Relaxed point defects in TaSb17Li6O48 (C2)

Each is one defect in a periodic cell, named by the atoms that it adds and removes. Nearby atoms may have rearranged, and its site needn't be the most stable one. Unless it was free, the lattice is the bulk crystal's, which may come from another functional.

One interstitial Sb atom (Li6O48Sb18Ta, charge +1), loosely relaxed in r2SCAN:
73
Lattice="0.3258 0 -9.308 -9.3143 0 -0.0091 -4.6572 9.2846 -0.0045" pbc="T T T"
Sb -4.459 1.474 -9.29
Sb -9.039 4.561 -9.295
Sb -5.075 7.623 -8.763
O -10.073 9.118 -8.561
O -9.954 3.049 -8.479
O -5.291 3.117 -8.502
O -10.106 6.228 -8.481
O -0.799 0.522 -8.281
O -5.458 5.752 -8.346
O -7.219 7.865 -8.031
O -7.564 1.625 -7.919
O -7.807 4.581 -7.759
O -2.939 4.685 -7.838
O -3.326 1.462 -7.694
O -12.228 7.608 -7.651
Sb -6.733 3.102 -7.002
Li -2.111 3.088 -7.037
Sb -2.139 0.151 -6.896
Li -6.836 6.098 -6.894
Li -6.711 0.071 -6.753
Sb -11.337 6.059 -6.791
O -5.727 7.846 -6.211
O -5.79 1.616 -6.103
O -10.387 4.578 -6.087
O -5.95 4.573 -5.978
O -10.515 7.644 -5.952
O -1.375 1.611 -5.905
O -8.233 0.116 -5.566
O -8.238 3.032 -5.552
O -3.558 3.182 -5.583
O -3.585 6.135 -5.502
O -8.154 6.234 -5.522
O -8.215 9.217 -5.483
Sb -4.427 1.647 -4.716
Sb -9.038 4.669 -4.685
Sb -4.468 7.846 -4.731
Sb -9.244 1.519 -4.635
Sb -4.552 4.547 -4.607
Sb -9.158 7.627 -4.583
O -5.388 0.049 -3.821
O -10.044 3.16 -3.771
O -10.055 6.072 -3.766
O -5.419 6.252 -3.827
O -5.456 9.239 -3.773
O -5.416 3.018 -3.734
O -7.62 4.57 -3.373
O -12.416 7.814 -3.385
O -3.044 1.624 -3.342
O -7.892 1.598 -3.231
O -3.183 4.587 -3.209
O -7.903 7.623 -3.091
Li -11.549 6.13 -2.597
Sb -6.941 0.112 -2.533
Li -2.154 0.108 -2.427
Sb -6.839 6.032 -2.41
Li -6.841 3.089 -2.284
Sb -2.246 3.096 -2.328
O -10.689 7.848 -1.693
O -1.17 1.662 -1.57
O -5.666 4.723 -1.6
O -6.01 1.488 -1.488
O -10.722 4.606 -1.412
O -6.421 7.589 -1.253
O -8.192 5.745 -0.99
O -3.478 0.445 -0.941
O -8.326 3.112 -0.832
O -3.676 3.074 -0.821
O -12.81 9.205 -0.84
O -3.596 6.376 -0.737
Sb -8.528 7.839 -0.529
Ta -9.246 1.613 -0.053
Sb -4.507 4.703 -0.021
Sb -11.621 7.731 -0.018

One interstitial Sb atom (Li6O48Sb18Ta, charge +4, atomic moments summing to 0.9 μB), loosely relaxed in r2SCAN:
73
Lattice="0.3258 0 -9.308 -9.3143 0 -0.0091 -4.6572 9.2846 -0.0045" pbc="T T T"
Sb -8.958 7.834 -9.273
Sb -4.366 7.678 -9.213
O -10.079 3.072 -8.785
O -5.307 0.045 -8.474
O -0.563 0.122 -8.532
O -5.191 3.115 -8.52
O -5.335 6.129 -8.452
O -9.912 6.181 -8.49
O -2.971 1.497 -7.888
O -2.947 4.726 -7.914
O -7.94 1.831 -7.781
O -12.387 7.724 -7.752
O -7.65 7.769 -7.828
O -7.999 4.377 -7.708
Li -2.996 3.123 -7.089
Sb -6.697 9.277 -7.074
Sb -9.418 3.024 -7.014
Sb -6.477 3.092 -7.03
Sb -11.405 6.224 -7.015
Li -6.716 6.24 -6.922
Li -11.379 9.259 -6.941
O -5.72 1.55 -6.194
O -5.785 4.645 -6.152
O -10.399 7.662 -6.175
O -5.673 7.867 -6.211
O -1.066 1.585 -6.083
O -10.35 4.557 -6.138
O -3.481 0.032 -5.52
O -8.134 6.135 -5.474
O -3.506 6.155 -5.499
O -8.217 3.063 -5.398
O -3.524 3.129 -5.419
O -8.1 0.156 -5.337
Sb -9.09 7.686 -4.709
Sb -4.423 7.817 -4.699
Sb -4.493 1.602 -4.641
Sb -4.554 4.6 -4.607
Sb -9.123 4.793 -4.441
Sb -9.18 1.429 -4.326
O -5.447 0 -3.852
O -5.577 3.067 -3.874
O -5.456 6.247 -3.865
O -10.205 6.26 -3.856
O -10.136 3.128 -3.786
O -5.574 9.196 -3.817
O -3.209 1.6 -3.18
O -3.275 4.645 -3.151
O -7.851 7.681 -3.194
O -12.473 7.793 -3.214
O -7.812 4.716 -3.056
O -8.06 1.431 -2.723
Sb -2.344 3.141 -2.383
Li -6.976 9.251 -2.354
Li -6.751 3.132 -2.31
Li -11.614 6.221 -2.35
Sb -6.819 6.273 -2.324
Sb -11.447 9.167 -2.307
O -1.263 1.674 -1.592
O -10.613 4.622 -1.623
O -5.938 1.47 -1.491
O -5.874 4.736 -1.538
O -10.509 7.708 -1.478
O -5.939 7.747 -1.421
O -3.664 3.104 -0.855
O -8.256 9.262 -0.855
O -8.221 3.195 -0.844
O -8.26 6.239 -0.808
O -3.617 6.288 -0.814
O -12.856 9.139 -0.779
Ta -9.094 1.547 -0.516
Sb -9.314 4.695 -0.227
Sb -4.594 1.453 -0.077
Sb -4.588 4.778 -0.092

One interstitial Sb atom (Li6O48Sb18Ta, charge +2, atomic moments summing to 0.9 μB), loosely relaxed in r2SCAN:
73
Lattice="0.3258 0 -9.308 -9.3143 0 -0.0091 -4.6572 9.2846 -0.0045" pbc="T T T"
Sb -4.459 1.498 -9.294
Sb -9.072 4.554 -9.264
Sb -5.094 7.645 -8.739
O -9.956 9.026 -8.626
O -9.945 3.012 -8.461
O -5.287 3.126 -8.488
O -10.092 6.243 -8.485
O -0.775 0.471 -8.298
O -5.438 5.773 -8.313
O -7.229 7.859 -8.083
O -7.532 1.607 -7.945
O -7.798 4.581 -7.771
O -2.926 4.69 -7.841
O -3.298 1.46 -7.732
O -12.254 7.609 -7.659
Sb -6.737 3.096 -6.999
Li -2.111 3.09 -7.018
Sb -2.136 0.155 -6.897
Li -6.837 6.084 -6.881
Sb -11.342 6.063 -6.775
Li -6.723 0.065 -6.734
O -5.707 7.852 -6.255
O -5.78 1.604 -6.116
O -10.369 4.582 -6.102
O -5.954 4.57 -5.974
O -10.507 7.653 -5.972
O -1.356 1.611 -5.921
O -8.224 0.107 -5.552
O -3.56 3.182 -5.581
O -8.226 3.027 -5.545
O -3.589 6.141 -5.493
O -8.137 6.236 -5.498
O -8.21 9.218 -5.493
Sb -4.428 1.648 -4.716
Sb -9.038 4.662 -4.682
Sb -4.46 7.839 -4.726
Sb -9.239 1.52 -4.63
Sb -4.556 4.548 -4.604
Sb -9.163 7.634 -4.589
O -5.382 0.053 -3.821
O -10.048 3.159 -3.769
O -10.064 6.074 -3.781
O -5.424 6.263 -3.818
O -5.471 9.227 -3.794
O -5.424 3.019 -3.732
O -12.403 7.813 -3.358
O -3.045 1.623 -3.344
O -7.648 4.585 -3.332
O -7.907 1.584 -3.209
O -3.192 4.59 -3.2
O -7.938 7.635 -3.057
Li -11.551 6.116 -2.605
Sb -6.916 0.108 -2.536
Li -2.148 0.118 -2.45
Sb -6.847 6.056 -2.405
Li -6.847 3.096 -2.294
Sb -2.244 3.096 -2.333
O -10.59 7.825 -1.666
O -1.186 1.653 -1.558
O -5.72 4.738 -1.554
O -6.021 1.495 -1.475
O -10.733 4.599 -1.396
O -6.462 7.61 -1.216
O -3.522 0.414 -0.995
O -8.293 5.86 -0.969
O -12.776 9.18 -0.85
O -8.339 3.148 -0.841
O -3.69 3.069 -0.831
O -3.594 6.356 -0.764
Sb -8.533 7.865 -0.543
Ta -9.226 1.632 -0.074
Sb -4.512 4.706 -0.011
Sb -11.641 7.699 -0.033

O in place of one Li atom (Li5O49Sb17Ta, charge +1), loosely relaxed in r2SCAN:
72
Lattice="0.3258 0 -9.308 -9.3143 0 -0.0091 -4.6572 9.2846 -0.0045" pbc="T T T"
Sb -8.993 4.538 -9.275
Sb -4.329 4.743 -9.296
Sb -4.374 7.64 -9.29
O -9.797 2.944 -8.363
O -5.185 3.125 -8.401
O -9.883 6.158 -8.41
O -5.334 6.164 -8.399
O -5.238 9.275 -8.411
O -5.3 0.141 -8.24
O -7.296 1.598 -8.141
O -6.776 0.284 -7.895
O -2.967 1.491 -7.912
O -7.6 4.496 -7.903
O -2.929 4.669 -7.914
O -12.362 7.538 -7.894
O -7.713 7.826 -7.859
Sb -2.07 0.012 -6.964
Li -6.753 6.207 -6.961
Sb -6.647 3.129 -6.883
Li -2.098 3.088 -6.937
Sb -11.41 6.169 -6.945
O -10.505 4.663 -6.068
O -10.509 7.652 -6.076
O -5.888 7.788 -6.056
O -1.243 1.508 -6.024
O -5.864 1.647 -5.983
O -5.854 4.653 -6.025
O -8.242 0.019 -5.585
O -8.238 3.073 -5.555
O -8.196 6.179 -5.571
O -3.593 0.012 -5.518
O -3.559 3.118 -5.539
O -3.592 6.182 -5.509
Sb -9.139 4.723 -4.66
Sb -9.165 7.652 -4.673
Sb -4.484 7.829 -4.668
Sb -9.154 1.457 -4.649
Sb -4.487 1.629 -4.631
Sb -4.493 4.586 -4.617
O -10.046 3.097 -3.767
O -5.391 6.209 -3.755
O -5.388 0.002 -3.738
O -5.407 3.114 -3.692
O -10.084 6.175 -3.73
O -5.432 9.275 -3.708
O -12.404 7.779 -3.278
O -7.8 1.496 -3.21
O -3.135 1.604 -3.227
O -3.103 4.643 -3.239
O -7.775 4.678 -3.248
O -7.813 7.668 -3.232
Sb -2.271 3.134 -2.388
Li -6.934 9.246 -2.394
Li -6.878 3.099 -2.346
Li -11.561 6.206 -2.314
Sb -6.899 6.178 -2.335
Sb -11.568 9.267 -2.349
O -6.056 1.467 -1.352
O -1.421 1.638 -1.443
O -10.697 4.54 -1.35
O -6.036 4.683 -1.397
O -6.089 7.684 -1.376
O -10.723 7.802 -1.323
O -8.415 3.062 -0.942
O -3.743 3.12 -0.916
O -8.415 6.152 -0.866
O -3.759 6.194 -0.941
O -13.096 9.217 -0.932
O -8.436 9.276 -0.856
Ta -9.366 1.592 -0.191
Sb -4.617 1.559 -0.039
Sb -9.309 7.744 -0.009

O in place of one Li atom (Li5O49Sb17Ta, charge +3), loosely relaxed in r2SCAN:
72
Lattice="0.3258 0 -9.308 -9.3143 0 -0.0091 -4.6572 9.2846 -0.0045" pbc="T T T"
Ta -9.058 1.681 -9.251
Sb -4.329 7.663 -9.311
Sb -9.013 7.825 -9.295
O -5.287 0.035 -8.405
O -9.929 3.114 -8.406
O -5.232 3.094 -8.436
O -9.911 6.188 -8.426
O -5.277 6.176 -8.409
O -5.264 9.236 -8.406
O -2.958 1.467 -7.925
O -7.631 1.649 -7.879
O -7.613 4.589 -7.91
O -3.012 4.711 -7.88
O -12.283 7.683 -7.901
O -7.664 7.767 -7.878
Li -6.746 0.014 -7.022
Sb -6.739 3.101 -6.995
Sb -11.395 6.218 -6.994
Li -6.746 6.179 -7.017
Sb -6.731 9.224 -6.999
O -2.483 3.067 -6.626
O -1.197 1.467 -6.062
O -5.751 1.636 -6.095
O -5.76 4.568 -6.107
O -10.52 7.685 -6.064
O -10.553 4.71 -6.027
O -5.882 7.768 -6.034
O -3.373 3.075 -5.761
O -8.229 0.041 -5.607
O -8.218 6.135 -5.593
O -8.215 3.1 -5.524
O -3.603 6.214 -5.524
O -8.254 9.262 -5.534
Sb -9.144 7.615 -4.67
Sb -4.498 7.858 -4.655
Sb -9.116 1.501 -4.622
Sb -4.598 1.451 -4.559
Sb -9.124 4.689 -4.623
Sb -4.584 4.729 -4.573
O -10.065 3.091 -3.793
O -5.341 3.102 -3.844
O -10.095 6.156 -3.752
O -0.774 0.041 -3.733
O -5.445 6.259 -3.741
O -10.108 9.196 -3.749
O -7.736 1.492 -3.258
O -3.108 1.633 -3.348
O -3.095 4.566 -3.342
O -12.457 7.781 -3.263
O -7.761 4.691 -3.235
O -7.804 7.685 -3.247
Li -2.22 0.007 -2.319
Li -6.95 3.09 -2.292
Sb -2.252 3.101 -2.322
Li -11.531 6.193 -2.332
Sb -6.952 6.21 -2.29
Sb -11.632 9.254 -2.272
O -6.011 1.49 -1.476
O -6.037 4.689 -1.451
O -1.393 1.649 -1.405
O -10.675 4.589 -1.432
O -6.024 7.68 -1.411
O -10.668 7.784 -1.416
O -3.69 0.022 -0.879
O -8.402 3.065 -0.892
O -3.771 3.102 -0.914
O -8.422 6.206 -0.865
O -3.697 6.159 -0.902
O -13.076 9.257 -0.877
Sb -4.702 1.493 -0.045
Sb -9.312 4.587 -0.012
Sb -4.701 4.706 -0.042

O in place of one Li atom (Li5O49Sb17Ta, charge -1), loosely relaxed in r2SCAN:
72
Lattice="0.3258 0 -9.308 -9.3143 0 -0.0091 -4.6572 9.2846 -0.0045" pbc="T T T"
Sb -4.339 1.438 -9.289
Ta -9.027 1.694 -9.281
Sb -9.031 4.592 -9.296
Sb -8.989 7.804 -9.296
Sb -4.261 7.751 -9.311
O -5.801 5.657 -8.579
O -5.263 3.026 -8.451
O -10.027 3.069 -8.452
O -0.582 0.05 -8.402
O -9.94 6.193 -8.449
O -9.955 9.276 -8.405
O -12.138 7.756 -7.962
O -2.983 1.466 -7.87
O -7.663 1.684 -7.882
O -3.055 4.737 -7.882
O -5.084 6.698 -7.885
O -7.655 7.79 -7.896
O -7.862 4.513 -7.777
Li -6.724 0.028 -6.957
Sb -6.748 3.145 -6.968
Li -2.14 3.089 -6.956
Sb -11.432 6.218 -6.981
Sb -6.734 9.232 -6.981
O -5.878 1.62 -6.063
O -5.866 4.594 -6.05
O -10.561 4.703 -6.082
O -1.227 1.482 -6.04
O -10.53 7.683 -6.041
O -6.011 7.861 -5.839
O -3.551 3.099 -5.551
O -8.225 6.188 -5.558
O -12.899 9.269 -5.582
O -3.625 0.004 -5.538
O -8.254 3.089 -5.505
O -3.592 6.209 -5.504
Sb -9.159 1.473 -4.655
Sb -4.509 1.613 -4.67
Sb -4.518 4.57 -4.658
Sb -9.163 4.731 -4.682
Sb -9.135 7.65 -4.653
Sb -4.526 7.821 -4.615
O -10.078 3.106 -3.789
O -10.061 9.273 -3.772
O -5.437 3.08 -3.747
O -10.111 6.187 -3.733
O -5.397 6.188 -3.745
O -0.721 0.035 -3.631
O -7.757 1.492 -3.269
O -3.147 1.589 -3.259
O -3.156 4.592 -3.226
O -7.824 4.689 -3.237
O -7.782 7.675 -3.21
O -12.446 7.779 -3.237
Li -6.916 3.079 -2.37
Sb -2.26 3.085 -2.367
Li -11.56 6.19 -2.336
Sb -6.907 6.16 -2.319
Sb -11.557 9.278 -2.339
Li -6.906 9.281 -2.314
O -5.956 4.621 -1.565
O -6.015 1.481 -1.417
O -1.35 1.658 -1.437
O -10.71 4.575 -1.406
O -10.68 7.785 -1.408
O -6.037 7.63 -1.338
O -8.393 0.015 -0.915
O -3.729 3.049 -0.877
O -8.388 3.114 -0.878
O -8.43 6.172 -0.888
O -3.77 6.179 -0.859
O -8.374 9.276 -0.919
Sb -4.67 4.628 -0.065

O in place of one Li atom (Li5O49Sb17Ta, charge +2, atomic moments summing to 0.9 μB), loosely relaxed in r2SCAN:
72
Lattice="0.3258 0 -9.308 -9.3143 0 -0.0091 -4.6572 9.2846 -0.0045" pbc="T T T"
Sb -8.985 4.509 -9.28
Sb -4.332 4.755 -9.294
O -9.812 2.943 -8.353
O -5.211 3.131 -8.403
O -9.873 6.132 -8.422
O -5.298 6.2 -8.376
O -5.26 9.261 -8.42
O -5.445 0.132 -8.303
O -7.313 1.483 -8.046
O -12.282 7.593 -7.976
O -3.021 1.478 -7.893
O -7.599 4.495 -7.902
O -2.937 4.697 -7.909
O -7.742 7.821 -7.854
O -6.687 0.296 -7.642
Sb -2.088 0.005 -6.957
Li -6.754 6.221 -6.95
Li -2.102 3.085 -6.935
Sb -6.647 3.159 -6.869
Sb -11.393 6.171 -6.946
O -10.506 4.661 -6.071
O -10.502 7.662 -6.095
O -5.898 7.789 -6.053
O -1.242 1.503 -6.039
O -5.848 1.66 -5.994
O -5.84 4.674 -6.029
O -8.238 0.015 -5.599
O -8.235 3.075 -5.563
O -8.205 6.179 -5.57
O -3.605 0.013 -5.522
O -3.551 3.115 -5.534
O -3.584 6.201 -5.532
Sb -9.154 1.455 -4.659
Sb -9.145 4.72 -4.66
Sb -9.166 7.654 -4.671
Sb -4.487 7.832 -4.67
Sb -4.479 1.629 -4.619
Sb -4.474 4.599 -4.628
O -10.046 3.091 -3.776
O -5.383 6.211 -3.762
O -5.389 0.003 -3.746
O -5.402 3.125 -3.708
O -10.093 6.179 -3.741
O -5.433 9.279 -3.716
O -12.411 7.785 -3.275
O -7.797 1.496 -3.225
O -3.137 1.603 -3.212
O -7.779 4.669 -3.249
O -3.099 4.653 -3.24
O -7.82 7.664 -3.231
Li -6.878 3.097 -2.354
Sb -2.264 3.141 -2.396
Sb -6.893 6.17 -2.362
Li -6.938 9.244 -2.41
Sb -11.562 9.274 -2.36
Li -11.556 6.209 -2.324
O -6.045 1.48 -1.373
O -1.433 1.633 -1.443
O -10.673 4.53 -1.366
O -6.035 4.696 -1.391
O -6.102 7.688 -1.396
O -10.711 7.796 -1.341
O -8.38 3.016 -0.896
O -3.734 3.138 -0.905
O -8.395 6.119 -0.876
O -3.756 6.203 -0.943
O -13.066 9.227 -0.907
O -8.468 9.275 -0.825
Ta -9.405 1.576 -0.179
Sb -4.626 1.585 -0.049
Sb -9.287 7.69 -0.041
Sb -4.713 7.658 -0.021

O in place of one Ta atom (Li6O49Sb17, charge -1), loosely relaxed in r2SCAN:
72
Lattice="0.3258 0 -9.308 -9.3143 0 -0.0091 -4.6572 9.2846 -0.0045" pbc="T T T"
Sb -4.339 4.773 -9.308
Sb -8.994 7.88 -9.312
O -9.847 3.013 -8.552
O -5.311 0.05 -8.432
O -5.225 3.139 -8.428
O -9.918 6.227 -8.447
O -5.255 6.22 -8.387
O -5.307 9.173 -8.39
O -2.998 1.501 -7.869
O -7.634 1.666 -7.876
O -7.659 4.599 -7.925
O -2.912 4.677 -7.932
O -12.264 7.66 -7.898
O -7.718 7.78 -7.845
Li -6.798 0 -7.041
Sb -6.743 3.082 -6.99
Sb -11.415 6.192 -6.985
Li -6.735 6.205 -6.986
Sb -6.678 9.267 -7.047
Li -2.196 3.046 -6.886
O -5.849 1.596 -6.053
O -5.875 4.58 -6.08
O -10.476 4.679 -6.14
O -10.507 7.673 -6.083
O -1.23 1.497 -6.039
O -5.917 7.767 -5.991
O -12.895 9.281 -5.608
O -8.239 3.113 -5.513
O -3.556 3.092 -5.549
O -8.192 6.171 -5.545
O -3.601 6.163 -5.544
O -8.23 9.276 -5.537
Sb -9.152 1.469 -4.666
Sb -4.501 4.556 -4.663
Sb -9.157 4.714 -4.66
Sb -9.152 7.669 -4.665
Sb -4.5 7.819 -4.655
Sb -4.494 1.588 -4.648
O -10.075 3.11 -3.798
O -10.116 6.179 -3.78
O -5.402 6.16 -3.777
O -10.068 9.272 -3.77
O -0.758 0.005 -3.71
O -5.423 3.097 -3.746
O -7.76 1.494 -3.282
O -12.396 7.766 -3.33
O -3.129 1.599 -3.233
O -3.124 4.602 -3.248
O -7.839 4.677 -3.178
O -7.797 7.669 -3.246
Li -6.815 3.042 -2.422
Sb -2.261 3.116 -2.333
Li -11.581 6.216 -2.337
Sb -6.894 6.187 -2.339
Sb -11.633 9.266 -2.274
Li -6.87 9.259 -2.298
O -5.992 1.501 -1.453
O -10.599 7.78 -1.469
O -1.375 1.672 -1.416
O -10.65 4.612 -1.414
O -6.097 4.674 -1.369
O -6.041 7.656 -1.433
O -3.683 0.044 -0.886
O -3.762 3.143 -0.891
O -8.392 6.233 -0.88
O -3.747 6.214 -0.927
O -13.017 9.178 -0.944
O -8.508 3.005 -0.829
O -9.375 2.153 -0.062
Sb -4.658 1.522 -0.006
Sb -9.314 4.708 -0.013
Sb -4.66 7.776 -0.005

O in place of one Ta atom (Li6O49Sb17, charge -3), loosely relaxed in r2SCAN:
72
Lattice="0.3258 0 -9.308 -9.3143 0 -0.0091 -4.6572 9.2846 -0.0045" pbc="T T T"
Sb -4.342 1.466 -9.286
Sb -4.347 4.742 -9.273
Sb -4.335 7.738 -9.288
Sb -9.083 4.458 -9.196
O -9.958 9.251 -8.457
O -5.191 3.103 -8.428
O -9.921 6.231 -8.423
O -5.309 6.214 -8.419
O -5.313 9.167 -8.423
O -10.15 3.341 -8.246
O -7.558 4.593 -7.957
O -7.573 1.667 -7.92
O -3.035 1.466 -7.824
O -3.082 4.734 -7.785
O -12.306 7.667 -7.841
O -7.697 7.77 -7.827
Li -6.829 0.065 -7.077
Sb -6.656 9.264 -7.051
Sb -6.768 3.035 -7.013
Sb -11.394 6.2 -6.984
Li -6.746 6.172 -7.006
Li -2.117 3.097 -6.943
O -5.884 4.542 -6.065
O -1.259 1.472 -5.992
O -5.801 1.593 -6.004
O -10.582 4.747 -5.977
O -10.525 7.689 -6.035
O -5.903 7.759 -6.001
O -8.253 0 -5.595
O -8.217 6.178 -5.578
O -8.249 3.107 -5.496
O -3.518 3.096 -5.508
O -3.617 6.181 -5.529
O -8.198 9.264 -5.499
Sb -9.158 1.471 -4.651
Sb -4.516 4.562 -4.665
Sb -9.139 7.67 -4.651
Sb -4.494 7.802 -4.651
Sb -4.456 1.597 -4.622
Sb -9.15 4.72 -4.65
O -10.087 3.129 -3.82
O -5.413 6.168 -3.758
O -5.39 3.089 -3.7
O -10.049 6.191 -3.713
O -10.029 9.274 -3.739
O -5.405 9.264 -3.704
O -7.751 1.458 -3.277
O -7.754 4.681 -3.261
O -12.362 7.754 -3.349
O -3.088 1.609 -3.184
O -3.15 4.633 -3.249
O -7.773 7.66 -3.239
Li -6.852 3.041 -2.378
Sb -2.256 3.173 -2.319
Li -11.55 6.21 -2.312
Sb -6.928 6.162 -2.286
Sb -11.597 9.235 -2.277
Li -6.84 9.247 -2.293
O -1.079 1.706 -1.66
O -10.538 7.759 -1.505
O -5.977 1.471 -1.445
O -10.673 4.635 -1.443
O -6.037 4.655 -1.394
O -6.025 7.639 -1.43
O -8.511 3.126 -1.138
O -3.646 0.017 -0.86
O -3.73 3.097 -0.866
O -3.719 6.174 -0.87
O -12.943 9.03 -0.945
O -8.406 6.146 -0.85
O -9.298 1.979 -0.739
Sb -9.281 7.789 -0.012

O in place of one Ta atom (Li6O49Sb17, charge -2, atomic moments summing to 0.9 μB), loosely relaxed in r2SCAN:
72
Lattice="0.3258 0 -9.308 -9.3143 0 -0.0091 -4.6572 9.2846 -0.0045" pbc="T T T"
Sb -4.337 1.478 -9.296
Sb -9.022 4.558 -9.252
Sb -4.333 4.754 -9.288
Sb -4.327 7.751 -9.3
O -5.178 3.116 -8.43
O -9.912 6.21 -8.431
O -5.269 6.214 -8.399
O -5.313 9.165 -8.414
O -9.954 9.272 -8.447
O -10.064 3.276 -8.283
O -7.574 4.598 -7.957
O -7.589 1.674 -7.909
O -2.99 4.711 -7.852
O -12.275 7.672 -7.874
O -3.01 1.469 -7.847
O -7.699 7.761 -7.835
Li -6.83 0.068 -7.079
Sb -6.752 3.033 -7.013
Sb -11.403 6.208 -6.98
Li -6.734 6.176 -7.003
Sb -6.662 9.253 -7.047
Li -2.133 3.06 -6.934
O -5.882 4.543 -6.073
O -10.515 4.713 -6.07
O -1.248 1.472 -6.006
O -5.795 1.592 -6.008
O -10.512 7.685 -6.05
O -5.901 7.754 -5.996
O -8.197 6.173 -5.557
O -12.904 9.275 -5.603
O -8.247 3.105 -5.499
O -3.512 3.095 -5.506
O -3.609 6.171 -5.541
O -8.192 9.261 -5.502
Sb -9.148 1.467 -4.663
Sb -4.515 4.558 -4.673
Sb -9.144 4.709 -4.655
Sb -9.14 7.667 -4.653
Sb -4.453 1.586 -4.625
Sb -4.492 7.802 -4.647
O -10.085 3.118 -3.796
O -5.41 6.161 -3.768
O -5.378 3.087 -3.701
O -10.076 6.174 -3.746
O -10.028 9.27 -3.737
O -5.402 9.275 -3.702
O -7.751 1.467 -3.28
O -3.144 4.647 -3.258
O -12.364 7.755 -3.345
O -3.075 1.605 -3.187
O -7.785 4.667 -3.223
O -7.785 7.65 -3.231
Li -6.846 3.03 -2.386
Sb -2.272 3.182 -2.346
Li -11.554 6.219 -2.32
Sb -6.908 6.16 -2.304
Sb -11.603 9.245 -2.276
Li -6.871 9.219 -2.311
O -1.171 1.709 -1.515
O -10.563 7.761 -1.485
O -5.978 1.481 -1.447
O -10.678 4.622 -1.418
O -6.056 4.651 -1.379
O -6.038 7.637 -1.423
O -8.57 3.046 -1.045
O -12.989 9.098 -0.966
O -3.653 0.022 -0.874
O -3.717 3.108 -0.877
O -8.405 6.166 -0.865
O -3.727 6.191 -0.902
O -9.487 2.031 -0.539
Sb -9.29 7.818 -0.01

O in place of one Sb atom (Li6O49Sb16Ta, charge +1), loosely relaxed in r2SCAN:
72
Lattice="0.3258 0 -9.308 -9.3143 0 -0.0091 -4.6572 9.2846 -0.0045" pbc="T T T"
Sb -4.353 1.438 -9.291
Sb -4.368 7.59 -9.276
O -9.92 3.121 -8.579
O -0.571 0.02 -8.455
O -5.229 3.082 -8.423
O -5.3 6.107 -8.396
O -9.969 6.351 -8.385
O -9.923 9.25 -8.397
O -7.639 1.71 -7.986
O -2.949 1.518 -7.905
O -2.962 4.698 -7.896
O -7.58 7.821 -7.908
O -7.622 4.575 -7.807
O -12.383 7.7 -7.841
Li -6.724 0.001 -6.968
Sb -2.064 0.023 -6.995
Sb -6.709 3.149 -6.956
Sb -11.339 6.215 -7.04
Li -6.768 6.19 -7.009
Li -2.161 3.148 -6.91
O -1.17 1.528 -6.105
O -5.85 1.624 -6.092
O -10.511 4.708 -6.066
O -5.824 7.818 -6.095
O -5.813 4.619 -6.007
O -10.554 7.718 -6.01
O -3.581 0.019 -5.554
O -8.198 6.198 -5.587
O -8.18 0.044 -5.55
O -8.223 3.087 -5.508
O -3.527 3.126 -5.54
O -3.553 6.203 -5.529
Sb -4.469 1.633 -4.692
Sb -9.143 4.72 -4.664
Sb -9.139 7.676 -4.672
Sb -4.476 7.814 -4.673
Sb -9.159 1.485 -4.65
Sb -4.469 4.616 -4.617
O -5.386 0.042 -3.79
O -0.783 0.001 -3.754
O -10.07 3.097 -3.791
O -5.389 6.222 -3.752
O -5.39 3.082 -3.738
O -10.065 6.198 -3.738
O -3.112 1.56 -3.269
O -7.763 4.7 -3.271
O -7.745 7.706 -3.305
O -12.415 7.795 -3.284
O -3.106 4.605 -3.211
O -7.862 1.507 -3.142
Sb -2.281 3.049 -2.36
Li -6.799 3.147 -2.439
Sb -11.516 9.269 -2.381
Li -11.53 6.223 -2.303
Sb -6.956 6.203 -2.273
Li -6.916 9.256 -2.34
O -10.645 7.805 -1.463
O -1.262 1.663 -1.422
O -10.772 4.523 -1.399
O -5.994 4.686 -1.442
O -5.976 7.702 -1.423
O -6.152 1.502 -1.325
O -3.739 0.006 -0.921
O -3.769 3.03 -0.907
O -3.709 6.163 -0.893
O -8.35 6.305 -0.941
O -13.012 9.142 -0.913
O -8.618 3.303 -0.784
Ta -9.157 1.426 -0.127
O -9.633 4.004 -0.087
Sb -4.637 4.657 -0.018
Sb -9.297 7.712 -0.009
